Relaxed structures from a DFT study of these cases:
- an inhibitor layer of imidazole (bound by imidazole → imidazole*) on amorphous SiO2 with 4.1 OH per nm²
- a full inhibitor layer of imidazole (bound by imidazole → imidazole*) on amorphous SiO2 with 4.1 OH per nm²

They can include metastable forms and reference structures, such as a clean host or a free molecule. Learned potentials proposed many of the starting structures, and made any amorphous part.

A slab (H12O60Si29), relaxed in r2SCAN+rVV10 with the first 34 atoms held:
101
Lattice="12.0481 0 0 -0.1842 12.0409 0 0 0 27.5" pbc="T T F"
H 6.495 8.504 6
H 1.397 2.37 6.221
H 5.891 4.253 6.189
H 11.44 11.547 6.235
O 0.269 11.591 6.618
O 0.771 2.226 6.933
O 8.161 3.645 7.092
H 10.633 4.226 7.212
Si 6.606 3.958 7.436
Si 6.571 8.685 7.449
Si 0.771 0.764 7.654
O 7.192 10.182 7.743
H 2.94 4.14 7.884
Si 9.444 3.98 8.027
O 5.941 2.668 8.148
O 7.549 7.546 8.092
O 5.076 8.57 8.086
O 2.237 0.405 8.21
O 6.488 5.182 8.481
O 9.145 0.083 8.704
O 11.695 0.874 8.784
O 9.067 5.368 8.81
O 3.884 10.753 8.875
O 9.703 2.679 8.951
Si 7.654 6.183 8.968
Si 7.948 10.878 9
Si 3.326 0.06 9.347
Si 10.2 1.178 9.301
Si 4.285 9.267 9.312
O 8.806 9.659 9.647
O 2.968 8.441 9.835
O 6.863 11.426 10.101
O 5.329 9.28 10.562
O 2.308 11.819 10.685
Si 3.014 4.294 9.331
O 3.013 5.891 9.458
O 4.472 1.164 9.66
Si 5.366 2.515 9.669
O 4.383 3.745 9.988
O 1.805 3.596 10.16
O 7.321 6.419 10.536
Si 2.853 7.019 10.57
O 6.532 2.625 10.806
O 10.348 1.09 10.902
Si 9.199 9.473 11.214
O 1.409 6.785 11.276
O 10.687 9.992 11.495
O 11.73 3.265 11.562
O 4.136 7.027 11.575
Si 1.298 3.308 11.674
O 9 7.96 11.715
Si 7.107 11.489 11.705
O 9.046 3.175 11.784
Si 10.452 2.351 11.924
Si 4.96 8.401 11.91
O 7.959 0.862 12.041
Si 7.608 2.436 12.009
Si 7.654 7.084 11.965
Si 2.015 0.281 12.143
O 8.185 10.365 12.103
O 1.955 1.915 12.22
O 0.339 11.781 12.371
O 6.407 8 12.489
O 1.687 4.571 12.651
Si 1.178 6.122 12.743
O 5.864 11.315 12.724
O 3.963 9.255 12.846
Si 11.433 10.57 12.806
O 7.935 6.052 13.17
O 11.712 6.147 13.345
O 2.77 11.622 13.269
O 10.72 1.808 13.413
O 0.234 9.309 13.356
O 7.12 2.766 13.517
O 1.965 7.169 13.717
O 10.373 11.217 13.871
Si 3.372 10.274 13.957
Si 1.176 8.454 14.366
Si 5.952 11.277 14.377
Si 10.287 0.676 14.483
H 8.017 10.412 14.491
Si 8.232 6.466 14.728
O 8.734 0.949 14.816
Si 11.195 6.613 14.833
O 9.701 7.182 14.753
O 6.215 0.732 14.941
Si 7.368 1.858 14.868
O 2.285 9.497 14.883
O 7.138 10.268 14.86
O 4.577 10.668 14.938
H 7.031 8.351 15.137
O 7.11 7.411 15.365
O 0.153 7.758 15.422
O 8.339 5.115 15.631
O 11.196 0.794 15.816
O 11.118 5.327 15.839
H 9.241 4.94 15.944
H 11.911 4.824 16.034
H 7.521 3.708 16.06
O 7.303 2.762 16.18
H 10.799 1.187 16.595

A slab (C18H36N12O60Si29), relaxed in r2SCAN+rVV10 with the first 34 atoms held:
155
Lattice="12.0481 0 0 -0.1842 12.0409 0 0 0 27.5" pbc="T T F"
H 6.495 8.504 6
H 1.397 2.37 6.221
H 5.891 4.253 6.189
H 11.44 11.547 6.235
O 0.269 11.591 6.618
O 0.771 2.226 6.933
O 8.161 3.645 7.092
H 10.633 4.226 7.212
Si 6.606 3.958 7.436
Si 6.571 8.685 7.449
Si 0.771 0.764 7.654
O 7.192 10.182 7.743
H 2.94 4.14 7.884
Si 9.444 3.98 8.027
O 5.941 2.668 8.148
O 7.549 7.546 8.092
O 5.076 8.57 8.086
O 2.237 0.405 8.21
O 6.488 5.182 8.481
O 9.145 0.083 8.704
O 11.695 0.874 8.784
O 9.067 5.368 8.81
O 3.884 10.753 8.875
O 9.703 2.679 8.951
Si 7.654 6.183 8.968
Si 7.948 10.878 9
Si 3.326 0.06 9.347
Si 10.2 1.178 9.301
Si 4.285 9.267 9.312
O 8.806 9.659 9.647
O 2.968 8.441 9.835
O 6.863 11.426 10.101
O 5.329 9.28 10.562
O 2.308 11.819 10.685
Si 3.023 4.3 9.325
O 3.063 5.895 9.449
O 4.468 1.16 9.658
Si 5.357 2.508 9.654
O 4.377 3.735 9.996
O 1.802 3.619 10.147
O 7.328 6.445 10.528
Si 2.861 7.02 10.557
O 6.536 2.611 10.759
O 10.342 1.093 10.901
O 1.39 6.779 11.201
Si 9.176 9.477 11.225
O 11.719 3.285 11.52
O 10.647 10.042 11.515
O 4.114 7.042 11.601
O 9.03 3.181 11.711
Si 1.28 3.329 11.652
O 9.015 7.963 11.743
Si 7.095 11.492 11.718
Si 10.438 2.375 11.898
Si 4.988 8.394 11.926
Si 7.604 2.446 11.957
Si 7.693 7.047 11.983
Si 1.984 0.296 12.123
O 7.943 0.872 12.063
O 8.138 10.343 12.098
O 1.955 1.941 12.214
O 0.297 11.844 12.34
O 6.412 7.917 12.522
O 1.658 4.603 12.629
Si 1.117 6.154 12.669
Si 11.369 10.662 12.818
O 5.855 11.34 12.754
O 4.029 9.261 12.9
O 8.037 5.914 13.059
O 11.651 6.213 13.243
O 2.721 11.609 13.242
O 10.72 1.855 13.384
O 7.047 2.848 13.425
O 0.18 9.414 13.395
O 1.892 7.221 13.641
O 10.337 11.323 13.889
Si 3.36 10.293 13.957
H 3.511 5.12 14.231
Si 1.116 8.49 14.331
Si 5.933 11.375 14.406
Si 10.256 0.787 14.506
O 9.338 4.096 14.492
Si 8.567 5.544 14.555
H 2.715 2.149 14.658
Si 7.34 2.004 14.798
O 6.173 0.872 14.916
O 8.71 1.135 14.857
H 10.217 4.041 14.894
Si 11.32 6.422 14.853
O 2.273 9.483 14.87
O 9.727 6.644 14.996
O 7.104 10.457 14.979
O 4.511 10.809 14.952
C 3.488 5.082 15.307
O 0.085 7.77 15.38
C 2.668 1.702 15.637
O 7.379 5.476 15.615
H 9.622 9.069 15.561
O 11.783 5.121 15.68
H 5.567 5.299 15.724
H 7.74 10.715 15.713
H 0.733 4.981 15.792
H 0.077 1.03 15.85
O 11.098 1.014 15.854
H 7.224 3.959 15.94
O 7.081 2.961 16.077
N 2.407 4.951 16.061
N 4.602 5.171 16.061
N 1.619 1.102 16.166
H 4.633 2.039 16.296
N 3.704 1.697 16.499
C 9.754 9.662 16.452
H 7.351 6.483 16.739
H 6.195 8.796 16.698
N 8.95 10.623 16.863
H 10.622 2.062 17.219
H 9.158 4.151 17.245
H 11.528 8.83 17.161
H 6.02 11.936 17.24
N 10.784 9.496 17.305
C 2.005 0.695 17.421
C 2.857 4.954 17.359
C 4.219 5.09 17.376
C 3.303 1.058 17.644
N 7.291 7.17 17.569
C 6.677 8.35 17.554
H 7.125 2.188 17.697
C 9.492 11.097 18.034
H 1.325 0.169 18.07
N 10.419 2.63 18.052
C 9.651 3.741 18.112
C 6.535 0.234 18.208
H 2.176 4.851 18.189
H 4.934 5.135 18.181
C 10.634 10.404 18.325
N 7.011 1.475 18.427
H 3.96 0.917 18.484
H 9.042 11.905 18.589
C 7.851 6.974 18.809
N 6.812 8.916 18.751
H 6.521 9.901 19.016
H 8.415 6.083 19.061
H 11.329 10.465 19.144
C 10.901 2.405 19.313
N 9.602 4.241 19.335
N 6.355 11.556 19.317
H 11.55 1.574 19.531
C 7.551 8.078 19.549
C 7.352 1.564 19.751
C 10.389 3.409 20.093
H 7.783 2.46 20.163
C 7.053 0.341 20.29
H 7.803 8.338 20.561
H 10.539 3.578 21.147
H 7.18 0.007 21.306
